Relaxed surfaces of BaPdTeO6 (P312)

Miller indices refer to the conventional cell with roughly a = 5.3 Å, c = 5.9 Å. A slab's termination, or an adsorbate's site, needn't be the most stable one. Unless it was free, the lattice is the bulk crystal's, which may come from another functional.

A (11-22) slab (4 Ba, 24 O, 4 Pd and 4 Te atoms), relaxed in r2SCAN with the first 16 atoms held:
36
Lattice="7.8342 0 0 0 9.042 0 0 0 23.1009" pbc="T T F"
O 5.468 1.717 8.815
O 5.518 7.368 8.87
Ba 3.479 0 9.33
Pd 7.396 1.507 9.33
Te 7.396 7.535 9.33
O 1.489 1.717 9.845
O 1.439 7.368 9.789
O 1.682 4.478 10.061
O 7.015 8.999 10.545
O 7.257 2.847 10.816
O 7.208 6.238 10.761
Te 1.301 3.014 11.276
Ba 5.218 4.521 11.276
Pd 1.301 6.028 11.276
O 3.179 2.847 11.736
O 3.228 6.238 11.791
O 6.139 4.405 6.242
O 3.977 5.961 6.761
Te 5.643 2.689 7.037
O 3.122 6.815 7.233
Pd 5.748 5.973 7.413
Ba 1.614 4.377 7.49
O 3.99 3.419 7.601
O 7.436 2.899 7.926
O 7.596 6.211 7.915
O 7.767 8.996 8.111
O 0.93 4.473 12.495
O 1.106 1.682 12.686
O 1.259 7.418 12.677
O 4.728 7.897 13.034
Ba 7.083 8.888 13.122
Pd 2.954 1.447 13.187
O 5.579 2.283 13.365
Te 3.054 7.198 13.575
O 4.725 1.43 13.837
O 2.569 8.919 14.36
